Relaxed structures from a DFT study of Si substituting for Al at the coincidence interface of Al-terminated θ-CuAl2(001) with O-terminated α-quartz SiO2(0001)

They can include metastable forms and reference structures, such as a clean host or a free molecule. Learned potentials proposed many of the starting structures, and made any amorphous part.

A periodic cell (Al59Cu30O60Si26), relaxed in r2SCAN with the first 33 atoms held:
175
Lattice="6.0007 6.0007 0 -12.0015 6.0007 0 0.1169 0.6609 22.6178" pbc="T T T"
Al 0.619 3.66 0.053
Al -5.55 5.508 0.087
Al 3.239 3.536 0.199
Al -7.924 4.222 0.271
Cu -5.971 8.107 0.367
Cu 0.267 1.267 0.821
Al 4.254 6.035 0.824
Al -0.19 6.169 0.822
Cu -5.81 2.96 0.87
Al -7.875 6.956 1.012
Cu -3.74 4.125 1.244
Al -4.161 9.247 1.242
Si 0.973 8.276 19.82
Si -8.948 5.575 20.029
Si -3.844 6.82 20.084
Si -0.735 3.488 20.204
Si -7.188 10.127 20.227
O -0.461 8.734 20.315
O -10.153 6.341 20.795
O -2.442 6.659 20.939
O -5.091 6.608 21.023
O 2.003 7.923 21.016
O -8.457 9.69 21.11
O -2.273 10.514 21.092
O 0.512 3.317 21.195
O -2.027 3.926 21.155
Al -1.923 8.589 21.187
O -5.868 10.186 21.176
Cu -9.641 8.009 22.038
Al -5.25 11.638 22.083
Al -3.192 2.905 22.272
Al -2.028 5.475 22.258
Cu 2.129 6.307 22.436
Cu -2.006 7.804 1.09
Cu -9.871 5.678 1.408
Cu -1.145 3.568 1.744
Cu -4.201 6.741 1.759
Cu 1.925 7.017 1.821
Cu -7.163 9.687 1.961
Al -2.23 5.637 2.849
Al 0.845 4.764 2.977
Al -5.217 4.743 3.084
Al -6.142 7.677 3.104
Al -0.218 7.701 3.116
Al -0.278 1.61 3.165
Al 2.752 2.829 3.227
Al -3.204 2.819 3.258
Al 3.782 5.622 3.344
Al -8.085 5.72 3.286
Al -3.011 8.55 3.335
Al -5.044 10.492 3.384
Cu -7.103 3.702 4.241
Cu -1.113 3.717 4.234
Cu -10.184 6.683 4.164
Cu -4.158 6.654 4.322
Cu 1.813 6.716 4.3
Cu -7.145 9.66 4.428
Al -3.146 4.669 5.443
Al -0.17 5.716 5.439
Al -2.09 1.647 5.499
Al 0.92 2.679 5.485
Al -5.065 2.769 5.473
Al -6.173 5.74 5.491
Al -8.133 7.638 5.519
Al -3.199 10.594 5.51
Al -6.209 11.753 5.55
Al 2.77 4.6 5.648
Al -2.085 7.568 5.577
Al -5.132 8.689 5.588
Cu -1.109 3.685 6.62
Cu -1.13 9.655 6.613
Cu -10.124 6.632 6.679
Cu -4.143 6.668 6.752
Cu 1.891 6.692 6.754
Cu -7.192 9.677 6.869
Al -7.932 5.78 7.706
Al -0.185 7.536 7.734
Al -3.135 2.758 7.818
Al -5.058 4.611 7.835
Al 0.904 4.659 7.839
Al -2.191 5.597 7.918
Al -3.223 8.738 7.894
Al -5.158 10.616 7.874
Al -0.021 1.635 7.99
Al 3.941 5.79 7.988
Al -9.236 8.669 8.014
Al -6.048 7.786 8.059
Cu -1.095 9.564 8.933
Cu -1.116 3.623 8.985
Cu -9.977 6.381 9.091
Cu 1.992 6.83 9.242
Cu -4.117 6.761 9.285
Cu -7.183 9.778 9.429
Si -1.826 7.407 9.773
Al -7.92 7.398 10.036
Al 0.665 8.621 10.178
Al -8.488 4.809 10.297
Al -5.921 5.412 10.262
Al 0.8 4.018 10.396
Al -2.399 2.389 10.549
Al -5.466 11.084 10.591
Al -1.64 5.133 10.78
Al 3.378 5.513 10.792
Al -5.521 8.131 10.906
Al -10.404 7.744 11.015
O -5.273 3.984 11.457
O -4.786 9.683 11.619
O 4.183 7.086 11.701
O -8.754 7.632 11.737
O -2.71 3.941 11.751
O -0.119 4.999 11.764
O -11.365 6.437 11.915
O -2.327 10.238 11.946
O 2.387 5.318 12.236
O -6.262 7.703 12.474
Si -4.11 4.172 12.599
Si -0.668 0.807 12.843
Si -3.567 9.663 12.754
Si 0.962 5.417 12.932
Si -7.756 7.787 13.025
O -4.221 5.664 13.172
O -3.384 8.145 13.286
O 0.484 6.857 13.527
O -0.405 2.13 13.692
O -8.113 9.202 13.719
O -4.216 3.091 13.78
O 5.075 5.537 13.774
O -3.912 10.645 13.987
O 0.955 4.336 14.132
O -8.116 6.641 14.089
Si -3.801 6.865 14.179
Si 1.046 7.916 14.625
Si -7.432 10.291 14.678
Si 0.022 3.223 14.811
Si -8.921 5.533 14.914
O -2.509 6.333 14.994
O -4.985 7.229 15.216
O -1.314 3.955 15.315
O -7.822 4.549 15.541
O 2.119 7.134 15.532
O -6.232 9.567 15.487
O -0.112 8.556 15.554
O 3.511 4.858 15.731
O 0.815 2.499 16
O -9.86 6.209 16.024
Si -2.013 5.21 16.05
Si -5.658 8.268 16.261
Si 2.707 5.997 16.525
Si -0.897 9.637 16.475
O -3.278 4.538 16.784
Si -10.499 7.374 16.931
O -0.98 5.966 17.032
O -6.833 7.472 17.052
O -5.848 4.582 17.261
O 1.521 5.194 17.285
O -4.521 8.788 17.283
O 3.72 6.792 17.49
O -1.899 8.913 17.537
O -9.314 8.05 17.811
Si -4.385 4.643 17.945
O -11.649 6.715 17.85
Si 0.214 5.708 18.099
Si -3.324 9.218 18.242
Si -7.791 7.802 18.33
Si 4.91 6.81 18.576
O -4.054 6.052 18.687
O -3.457 10.745 18.723
O 0.727 7.04 18.81
O -4.258 3.443 18.989
O -7.092 9.101 18.977
O -0.385 4.654 19.148
O -1.167 2.182 19.399
O -7.851 6.624 19.445
O 4.666 5.611 19.606
O -3.41 8.389 19.679

A periodic cell (Al59Cu30O60Si26), relaxed in r2SCAN with the first 33 atoms held:
175
Lattice="6.0007 6.0007 0 -12.0015 6.0007 0 0.1169 0.6609 22.6178" pbc="T T T"
Al 0.619 3.66 0.053
Al -5.55 5.508 0.087
Al 3.239 3.536 0.199
Al -7.924 4.222 0.271
Cu -5.971 8.107 0.367
Cu 0.267 1.267 0.821
Al 4.254 6.035 0.824
Al -0.19 6.169 0.822
Cu -5.81 2.96 0.87
Al -7.875 6.956 1.012
Cu -3.74 4.125 1.244
Al -4.161 9.247 1.242
Si 0.973 8.276 19.82
Si -8.948 5.575 20.029
Si -3.844 6.82 20.084
Si -0.735 3.488 20.204
Si -7.188 10.127 20.227
O -0.461 8.734 20.315
O -10.153 6.341 20.795
O -2.442 6.659 20.939
O -5.091 6.608 21.023
O 2.003 7.923 21.016
O -8.457 9.69 21.11
O -2.273 10.514 21.092
O 0.512 3.317 21.195
O -2.027 3.926 21.155
Al -1.923 8.589 21.187
O -5.868 10.186 21.176
Cu -9.641 8.009 22.038
Al -5.25 11.638 22.083
Al -3.192 2.905 22.272
Al -2.028 5.475 22.258
Cu 2.129 6.307 22.436
Cu -2.003 7.809 1.087
Cu -9.861 5.672 1.397
Cu -1.141 3.612 1.754
Cu -4.204 6.755 1.764
Cu 1.937 7.043 1.812
Cu -7.159 9.702 1.964
Al -2.227 5.67 2.862
Al 0.845 4.816 2.99
Al -5.19 4.778 3.097
Al -6.136 7.7 3.117
Al -0.203 7.731 3.111
Al -0.257 1.662 3.166
Al 2.744 2.873 3.236
Al -3.184 2.851 3.263
Al -8.082 5.747 3.293
Al -2.984 8.578 3.333
Al 3.803 5.654 3.353
Al -5.04 10.523 3.381
Cu -7.081 3.741 4.239
Cu -10.181 6.718 4.18
Cu -1.102 3.764 4.257
Cu -4.136 6.698 4.34
Cu 1.829 6.759 4.29
Cu -7.14 9.686 4.435
Al -2.071 1.705 5.504
Al 0.927 2.728 5.497
Al -5.051 2.809 5.462
Al -3.11 4.73 5.482
Al -6.157 5.793 5.497
Al -0.145 5.763 5.465
Al -8.139 7.681 5.526
Al -3.201 10.617 5.495
Al 2.756 4.651 5.645
Al -2.057 7.605 5.593
Al -5.113 8.732 5.593
Al -6.212 11.781 5.552
Cu -1.113 9.715 6.6
Cu -1.063 3.748 6.666
Cu -10.152 6.677 6.691
Cu 1.894 6.762 6.732
Cu -4.144 6.739 6.79
Cu -7.194 9.73 6.872
Al -7.992 5.832 7.65
Al -3.094 2.834 7.8
Al -4.997 4.651 7.803
Al -0.177 7.628 7.778
Al -3.123 8.746 7.917
Al -5.119 10.608 7.877
Al -0.095 1.689 7.991
Al 0.879 4.825 7.997
Al -2.168 5.729 7.97
Al 3.894 5.825 7.966
Al -6.088 7.85 8.046
Al -9.296 8.758 7.982
Cu -0.968 9.652 8.927
Cu -1.135 3.749 9.057
Cu -10.105 6.453 9.11
Cu 1.962 6.99 9.195
Cu -4.171 6.838 9.358
Cu -7.263 9.794 9.418
Si -6.33 5.812 9.743
Al -8.704 4.71 10.057
Al -8.133 7.504 10.064
Al -2.205 7.945 10.406
Al 0.446 8.413 10.432
Al -2.497 2.459 10.567
Al 0.69 4.099 10.626
Al -5.605 11.117 10.605
Al 3.319 5.6 10.681
Al -1.852 5.285 10.847
Al -5.67 8.19 10.872
Al 1.428 1.761 11.066
O -2.557 9.577 11.516
O -2.876 3.942 11.707
O -5.036 9.74 11.739
O -5.414 3.452 11.838
O 3.972 7.071 11.791
O -8.897 7.602 11.799
O -0.397 5.019 11.931
O 2.034 5.133 11.851
O -11.545 6.449 11.932
O -6.378 7.665 12.413
Si -4.209 4.03 12.694
Si -3.7 9.532 12.678
Si -0.814 0.848 12.887
Si 0.835 5.433 12.919
Si -7.832 7.846 13.022
O -4.371 5.565 13.188
O -3.571 8.087 13.365
O 0.625 6.921 13.494
O -0.493 2.22 13.637
O -8.133 9.324 13.618
O -3.646 10.736 13.726
O 4.974 5.648 13.925
O -3.992 3.098 14.013
O 0.976 4.37 14.127
Si -3.888 6.731 14.198
O -8.108 6.808 14.218
Si 1.157 7.901 14.691
Si -7.442 10.284 14.706
Si 0.061 3.214 14.793
Si -8.824 5.537 14.871
O -2.527 6.217 14.923
O -4.998 7.093 15.31
O -1.213 3.924 15.449
O -7.712 4.536 15.441
O -6.195 9.483 15.369
O 2.14 6.986 15.563
O -0.049 8.507 15.589
O 0.932 2.375 15.84
O 3.538 4.709 15.865
O -9.862 6.03 16.001
Si -2.002 5.186 16.065
Si -5.663 8.224 16.256
Si -0.86 9.62 16.451
Si 2.702 5.881 16.594
O -3.263 4.52 16.805
Si -10.484 7.262 16.855
O -1.004 6.007 17.037
O -6.849 7.473 17.06
O -5.841 4.57 17.266
O 1.478 5.117 17.331
O -4.545 8.808 17.268
O 3.679 6.727 17.549
O -1.925 8.937 17.478
O -11.688 6.68 17.755
O -9.333 7.952 17.765
Si -4.379 4.64 17.954
Si 0.182 5.717 18.111
Si -3.335 9.225 18.222
Si -7.815 7.793 18.329
Si 4.919 6.798 18.57
O -4.061 6.056 18.684
O -3.458 10.749 18.72
O 0.735 7.051 18.79
O -4.252 3.45 19.005
O -7.149 9.122 18.954
O -0.436 4.694 19.176
O -1.122 2.193 19.356
O -7.849 6.63 19.459
O 4.715 5.628 19.638
O -3.405 8.384 19.655

A periodic cell (Al59Cu30O60Si26), relaxed in r2SCAN with the first 33 atoms held:
175
Lattice="6.0007 6.0007 0 -12.0015 6.0007 0 0.1169 0.6609 22.6178" pbc="T T T"
Al 0.619 3.66 0.053
Al -5.55 5.508 0.087
Al 3.239 3.536 0.199
Al -7.924 4.222 0.271
Cu -5.971 8.107 0.367
Cu 0.267 1.267 0.821
Al 4.254 6.035 0.824
Al -0.19 6.169 0.822
Cu -5.81 2.96 0.87
Al -7.875 6.956 1.012
Cu -3.74 4.125 1.244
Al -4.161 9.247 1.242
Si 0.973 8.276 19.82
Si -8.948 5.575 20.029
Si -3.844 6.82 20.084
Si -0.735 3.488 20.204
Si -7.188 10.127 20.227
O -0.461 8.734 20.315
O -10.153 6.341 20.795
O -2.442 6.659 20.939
O -5.091 6.608 21.023
O 2.003 7.923 21.016
O -8.457 9.69 21.11
O -2.273 10.514 21.092
O 0.512 3.317 21.195
O -2.027 3.926 21.155
Al -1.923 8.589 21.187
O -5.868 10.186 21.176
Cu -9.641 8.009 22.038
Al -5.25 11.638 22.083
Al -3.192 2.905 22.272
Al -2.028 5.475 22.258
Cu 2.129 6.307 22.436
Cu -2.004 7.806 1.082
Cu -9.87 5.681 1.408
Cu -1.132 3.598 1.748
Cu -4.202 6.753 1.76
Cu 1.937 7.031 1.815
Cu -7.155 9.697 1.969
Al -2.226 5.663 2.846
Al 0.867 4.792 2.986
Al -5.182 4.77 3.1
Al -6.13 7.696 3.118
Al -0.206 7.715 3.104
Al -0.25 1.647 3.163
Al 2.763 2.846 3.236
Al -3.172 2.836 3.263
Al -8.075 5.747 3.296
Al -2.991 8.57 3.327
Al 3.804 5.631 3.351
Al -5.034 10.506 3.395
Cu -7.086 3.729 4.223
Cu -1.088 3.752 4.238
Cu -10.18 6.705 4.177
Cu -4.138 6.697 4.346
Cu 1.842 6.74 4.293
Cu -7.133 9.679 4.451
Al -5.056 2.794 5.43
Al -3.109 4.725 5.443
Al -2.071 1.696 5.517
Al 0.932 2.713 5.51
Al -6.133 5.763 5.509
Al -0.139 5.752 5.463
Al -8.13 7.659 5.53
Al -3.177 10.615 5.512
Al -2.065 7.607 5.581
Al -5.107 8.712 5.628
Al -6.204 11.772 5.577
Al 2.773 4.638 5.673
Cu -1.096 3.725 6.633
Cu -1.083 9.701 6.586
Cu -10.12 6.657 6.691
Cu 1.931 6.768 6.748
Cu -4.124 6.702 6.81
Cu -7.185 9.682 6.89
Si -3.168 2.915 7.656
Al -7.928 5.812 7.671
Al -0.166 7.59 7.736
Al -4.981 4.629 7.868
Al -2.121 5.743 7.933
Al -3.12 8.713 7.941
Al -5.121 10.587 7.883
Al -0.043 1.654 7.998
Al 0.874 4.793 7.961
Al 3.953 5.793 7.996
Al -6.066 7.761 8.096
Al -9.251 8.699 8.054
Cu -0.976 9.583 8.881
Cu -1.254 3.668 8.971
Cu -10.035 6.396 9.106
Cu 2.075 7.078 9.171
Cu -4.084 6.753 9.402
Cu -7.217 9.74 9.429
Al -8.59 4.705 10.099
Al -7.968 7.303 10.078
Al -5.969 5.356 10.28
Al -2.129 7.948 10.425
Al 0.495 8.475 10.367
Al 0.573 3.9 10.455
Al -2.459 2.455 10.598
Al -5.56 11.094 10.604
Al 3.337 5.585 10.706
Al -1.815 5.291 10.778
Al -5.582 8.143 10.88
Al -10.446 7.717 11.059
O -5.384 3.956 11.55
O -2.496 9.551 11.556
O -2.803 3.972 11.745
O 4.088 7.1 11.746
O -4.976 9.721 11.728
O -0.268 4.993 11.757
O -8.805 7.586 11.799
O -11.453 6.434 11.928
O 2.241 5.274 12.04
O -6.294 7.658 12.448
Si -4.176 4.162 12.632
Si -3.66 9.562 12.696
Si -0.735 0.845 12.862
Si 0.882 5.422 12.854
Si -7.761 7.847 13.031
O -4.296 5.647 13.222
O 0.48 6.876 13.473
O -3.526 8.159 13.456
O -0.458 2.206 13.643
O -8.086 9.32 13.612
O -3.626 10.804 13.7
O -4.202 3.079 13.82
O 5.05 5.638 13.889
O 0.946 4.37 14.084
O -8.04 6.818 14.237
Si -3.851 6.8 14.261
Si 1.056 7.878 14.62
Si -7.42 10.308 14.686
Si 0.055 3.232 14.785
Si -8.816 5.575 14.874
O -2.505 6.272 14.983
O -5.001 7.113 15.34
O -1.239 3.937 15.418
O -6.198 9.509 15.401
O -7.746 4.539 15.462
O 2.127 7.045 15.483
O -0.092 8.505 15.574
O 3.535 4.776 15.805
O 0.921 2.432 15.87
O -9.867 6.086 15.981
Si -2 5.192 16.082
Si -5.68 8.241 16.278
Si 2.695 5.944 16.53
Si -0.882 9.618 16.455
O -3.276 4.518 16.794
Si -10.497 7.297 16.86
O -1.011 5.999 17.066
O -6.871 7.477 17.061
O -5.849 4.559 17.263
O 1.481 5.167 17.273
O -4.564 8.813 17.296
O 3.666 6.775 17.509
O -1.936 8.928 17.487
O -11.703 6.693 17.744
O -9.347 7.967 17.788
Si -4.387 4.639 17.951
Si 0.2 5.716 18.109
Si -3.342 9.226 18.234
Si -7.825 7.796 18.337
Si 4.898 6.807 18.552
O -4.063 6.055 18.683
O -3.459 10.753 18.72
O 0.743 7.045 18.8
O -4.255 3.45 19.003
O -7.141 9.111 18.963
O -0.396 4.673 19.165
O -1.137 2.187 19.366
O -7.849 6.628 19.461
O 4.694 5.615 19.599
O -3.407 8.387 19.665

A periodic cell (Al59Cu30O60Si26), relaxed in r2SCAN with the first 33 atoms held:
175
Lattice="6.0007 6.0007 0 -12.0015 6.0007 0 0.1169 0.6609 22.6178" pbc="T T T"
Al 0.619 3.66 0.053
Al -5.55 5.508 0.087
Al 3.239 3.536 0.199
Al -7.924 4.222 0.271
Cu -5.971 8.107 0.367
Cu 0.267 1.267 0.821
Al 4.254 6.035 0.824
Al -0.19 6.169 0.822
Cu -5.81 2.96 0.87
Al -7.875 6.956 1.012
Cu -3.74 4.125 1.244
Al -4.161 9.247 1.242
Si 0.973 8.276 19.82
Si -8.948 5.575 20.029
Si -3.844 6.82 20.084
Si -0.735 3.488 20.204
Si -7.188 10.127 20.227
O -0.461 8.734 20.315
O -10.153 6.341 20.795
O -2.442 6.659 20.939
O -5.091 6.608 21.023
O 2.003 7.923 21.016
O -8.457 9.69 21.11
O -2.273 10.514 21.092
O 0.512 3.317 21.195
O -2.027 3.926 21.155
Al -1.923 8.589 21.187
O -5.868 10.186 21.176
Cu -9.641 8.009 22.038
Al -5.25 11.638 22.083
Al -3.192 2.905 22.272
Al -2.028 5.475 22.258
Cu 2.129 6.307 22.436
Cu -2.006 7.805 1.092
Cu -9.87 5.681 1.41
Cu -1.135 3.6 1.743
Cu -4.208 6.75 1.772
Cu 1.932 7.023 1.81
Cu -7.157 9.696 1.968
Al -2.229 5.659 2.852
Al 0.861 4.782 2.978
Al -5.17 4.755 3.121
Al -6.136 7.694 3.121
Al -0.206 7.717 3.107
Al -0.26 1.643 3.16
Al -3.166 2.816 3.243
Al 2.758 2.842 3.228
Al 3.807 5.636 3.349
Al -8.078 5.744 3.295
Al -3.003 8.565 3.343
Al -5.042 10.503 3.394
Cu -7.084 3.728 4.233
Cu -1.092 3.744 4.232
Cu -10.186 6.7 4.173
Cu 1.833 6.728 4.283
Cu -4.15 6.687 4.366
Cu -7.137 9.674 4.448
Al -5.045 2.786 5.435
Al -3.105 4.711 5.43
Al -0.147 5.745 5.447
Al -2.089 1.698 5.515
Al 0.918 2.713 5.492
Al -6.148 5.76 5.528
Al -8.146 7.668 5.529
Al -3.191 10.614 5.516
Al -2.079 7.592 5.596
Al -5.117 8.703 5.636
Al -6.216 11.774 5.569
Al 2.768 4.634 5.652
Cu -1.111 3.726 6.627
Cu -1.093 9.7 6.588
Cu -10.149 6.668 6.686
Cu 1.914 6.75 6.735
Cu -4.163 6.662 6.841
Cu -7.199 9.708 6.891
Al -7.958 5.842 7.661
Al -0.159 7.575 7.732
Al -3.223 2.906 7.793
Si -5.025 4.65 7.875
Al 0.877 4.769 7.917
Al -2.113 5.731 7.921
Al -3.124 8.714 7.932
Al -5.125 10.594 7.882
Al -0.065 1.693 7.99
Al 3.934 5.821 7.993
Al -9.258 8.699 8.045
Al -6.092 7.8 8.1
Cu -0.951 9.598 8.867
Cu -1.188 3.721 8.986
Cu -10.039 6.406 9.1
Cu 2.002 6.938 9.209
Cu -4.088 6.797 9.389
Cu -7.223 9.761 9.435
Al -8.578 4.711 10.083
Al -7.969 7.312 10.068
Al -5.949 5.373 10.244
Al 0.662 3.979 10.446
Al -2.115 7.947 10.412
Al 0.514 8.444 10.36
Al -2.441 2.456 10.551
Al -5.555 11.112 10.601
Al -1.75 5.289 10.8
Al 3.336 5.564 10.752
Al -5.585 8.158 10.873
Al -10.431 7.751 11.045
O -5.334 3.96 11.488
O -2.487 9.552 11.538
O -2.764 3.973 11.74
O 4.112 7.121 11.712
O -4.968 9.732 11.716
O -0.207 5.005 11.781
O -8.794 7.581 11.791
O -11.434 6.462 11.915
O 2.309 5.314 12.157
O -6.286 7.662 12.44
Si -4.15 4.166 12.604
Si -3.649 9.565 12.681
Si -0.725 0.861 12.844
Si 0.912 5.432 12.908
Si -7.753 7.845 13.026
O -4.288 5.648 13.201
O -3.519 8.158 13.435
O 0.465 6.877 13.513
O -0.452 2.214 13.639
O -8.08 9.315 13.61
O -3.613 10.802 13.688
O -4.209 3.084 13.792
O 5.059 5.639 13.855
O 0.948 4.372 14.131
O -8.03 6.814 14.231
Si -3.854 6.803 14.244
Si 1.062 7.899 14.627
Si -7.415 10.32 14.67
Si 0.04 3.23 14.799
Si -8.816 5.578 14.868
O -2.514 6.278 14.981
O -5.008 7.125 15.316
O -1.267 3.932 15.409
O -6.196 9.524 15.398
O -7.754 4.544 15.473
O 2.144 7.078 15.489
O -0.078 8.531 15.587
O 3.539 4.799 15.783
O 0.884 2.426 15.896
O -9.876 6.093 15.965
Si -2.011 5.194 16.078
Si -5.679 8.25 16.267
Si 2.702 5.96 16.524
Si -0.884 9.63 16.466
O -3.291 4.525 16.788
Si -10.502 7.291 16.865
O -1.012 5.991 17.06
O -6.867 7.485 17.054
O -5.861 4.578 17.28
O 1.486 5.18 17.263
O -4.559 8.812 17.287
O 3.677 6.776 17.509
O -1.933 8.928 17.494
O -11.691 6.675 17.763
O -9.344 7.965 17.78
Si -4.392 4.643 17.953
Si 0.201 5.715 18.103
Si -3.343 9.225 18.233
Si -7.823 7.797 18.332
Si 4.903 6.803 18.558
O -4.059 6.056 18.684
O -3.46 10.752 18.72
O 0.738 7.045 18.8
O -4.256 3.449 19
O -7.141 9.113 18.962
O -0.39 4.668 19.16
O -1.133 2.186 19.367
O -7.85 6.627 19.456
O 4.687 5.617 19.607
O -3.41 8.388 19.665

A periodic cell (Al59Cu30O60Si26), relaxed in r2SCAN with the first 33 atoms held:
175
Lattice="6.0007 6.0007 0 -12.0015 6.0007 0 0.1169 0.6609 22.6178" pbc="T T T"
Al 0.619 3.66 0.053
Al -5.55 5.508 0.087
Al 3.239 3.536 0.199
Al -7.924 4.222 0.271
Cu -5.971 8.107 0.367
Cu 0.267 1.267 0.821
Al 4.254 6.035 0.824
Al -0.19 6.169 0.822
Cu -5.81 2.96 0.87
Al -7.875 6.956 1.012
Cu -3.74 4.125 1.244
Al -4.161 9.247 1.242
Si 0.973 8.276 19.82
Si -8.948 5.575 20.029
Si -3.844 6.82 20.084
Si -0.735 3.488 20.204
Si -7.188 10.127 20.227
O -0.461 8.734 20.315
O -10.153 6.341 20.795
O -2.442 6.659 20.939
O -5.091 6.608 21.023
O 2.003 7.923 21.016
O -8.457 9.69 21.11
O -2.273 10.514 21.092
O 0.512 3.317 21.195
O -2.027 3.926 21.155
Al -1.923 8.589 21.187
O -5.868 10.186 21.176
Cu -9.641 8.009 22.038
Al -5.25 11.638 22.083
Al -3.192 2.905 22.272
Al -2.028 5.475 22.258
Cu 2.129 6.307 22.436
Cu -2.003 7.806 1.087
Cu -9.87 5.683 1.415
Cu -1.149 3.571 1.739
Cu -4.198 6.747 1.761
Cu 1.929 7.023 1.814
Cu -7.157 9.687 1.966
Al -2.227 5.646 2.853
Al 0.859 4.761 2.963
Al -5.184 4.767 3.103
Al -6.13 7.686 3.118
Al -0.21 7.697 3.125
Al -0.268 1.618 3.161
Al -9.237 8.827 3.223
Al -3.198 2.825 3.259
Al 3.799 5.623 3.348
Al -8.073 5.737 3.295
Al -2.999 8.565 3.33
Al -5.045 10.497 3.394
Cu -7.081 3.719 4.232
Cu -1.109 3.716 4.227
Cu -10.183 6.691 4.17
Cu 1.831 6.721 4.288
Cu -4.138 6.681 4.351
Cu -7.139 9.663 4.445
Al -0.15 5.718 5.409
Al -2.087 1.671 5.508
Al 0.928 2.696 5.484
Al -5.052 2.774 5.48
Al -3.116 4.71 5.478
Al -6.135 5.762 5.508
Al -8.134 7.647 5.53
Al -3.189 10.605 5.512
Al 2.769 4.628 5.65
Al -2.058 7.59 5.57
Al -5.118 8.708 5.621
Al -6.214 11.76 5.57
Cu -1.084 3.731 6.62
Cu -1.101 9.67 6.588
Cu -10.133 6.644 6.683
Cu -4.093 6.72 6.809
Cu 1.857 6.738 6.753
Cu -7.203 9.693 6.889
Al -7.917 5.808 7.658
Si -0.189 7.579 7.685
Al -3.097 2.795 7.803
Al -4.991 4.681 7.853
Al 0.923 4.68 7.865
Al -2.039 5.781 7.917
Al -3.165 8.747 7.943
Al -5.147 10.598 7.885
Al -0.038 1.69 8.002
Al 3.937 5.823 7.985
Al -9.231 8.658 8.048
Al -6.066 7.771 8.087
Cu -0.954 9.516 8.867
Cu -1.148 3.739 8.99
Cu -10.011 6.382 9.096
Cu 1.973 6.88 9.217
Cu -4.073 6.776 9.379
Cu -7.213 9.758 9.434
Al -8.545 4.694 10.09
Al -7.94 7.284 10.072
Al -5.941 5.342 10.266
Al 0.537 8.458 10.33
Al 0.716 4.024 10.437
Al -2.128 7.941 10.441
Al -2.441 2.463 10.541
Al -5.539 11.119 10.601
Al -1.729 5.288 10.806
Al 3.345 5.55 10.767
Al -5.557 8.161 10.864
Al -10.411 7.768 11.023
O -5.336 3.952 11.512
O -2.476 9.544 11.554
O -2.758 3.977 11.732
O 4.122 7.125 11.693
O -4.958 9.739 11.718
O -0.185 5.013 11.784
O -8.778 7.575 11.781
O -11.422 6.482 11.9
O 2.328 5.333 12.189
O -6.27 7.657 12.424
Si -4.14 4.164 12.61
Si -3.645 9.57 12.689
Si -0.716 0.869 12.828
Si 0.922 5.441 12.922
Si -7.736 7.844 13.014
O -4.275 5.648 13.205
O -3.521 8.165 13.446
O 0.464 6.884 13.524
O -0.45 2.221 13.629
O -8.061 9.316 13.594
O -3.609 10.812 13.69
O -4.188 3.084 13.801
O 5.073 5.643 13.838
O 0.95 4.376 14.141
O -8.015 6.817 14.223
Si -3.852 6.805 14.249
Si 1.069 7.906 14.634
Si -7.405 10.326 14.656
Si 0.036 3.232 14.796
Si -8.807 5.588 14.867
O -2.513 6.288 14.991
O -5.013 7.124 15.316
O -1.275 3.933 15.399
O -6.19 9.53 15.392
O -7.751 4.551 15.476
O 2.146 7.081 15.496
O -0.07 8.542 15.591
O 3.545 4.805 15.765
O 0.871 2.426 15.9
O -9.867 6.107 15.963
Si -2.01 5.195 16.078
Si -5.681 8.254 16.264
Si 2.709 5.958 16.521
Si -0.883 9.637 16.469
O -3.289 4.526 16.79
Si -10.502 7.297 16.866
O -6.872 7.492 17.049
O -1.003 5.986 17.058
O -5.862 4.584 17.286
O 1.496 5.177 17.265
O -4.559 8.811 17.286
O 3.687 6.77 17.506
O -1.933 8.93 17.492
O -11.684 6.672 17.767
O -9.347 7.975 17.781
Si -4.391 4.644 17.954
Si 0.209 5.712 18.103
Si -3.344 9.225 18.232
Si -7.825 7.8 18.331
Si 4.908 6.802 18.559
O -4.056 6.057 18.684
O -3.461 10.752 18.72
O 0.741 7.044 18.801
O -4.256 3.449 19
O -7.14 9.114 18.962
O -0.386 4.667 19.16
O -1.132 2.186 19.366
O -7.853 6.629 19.452
O 4.688 5.618 19.61
O -3.41 8.387 19.665
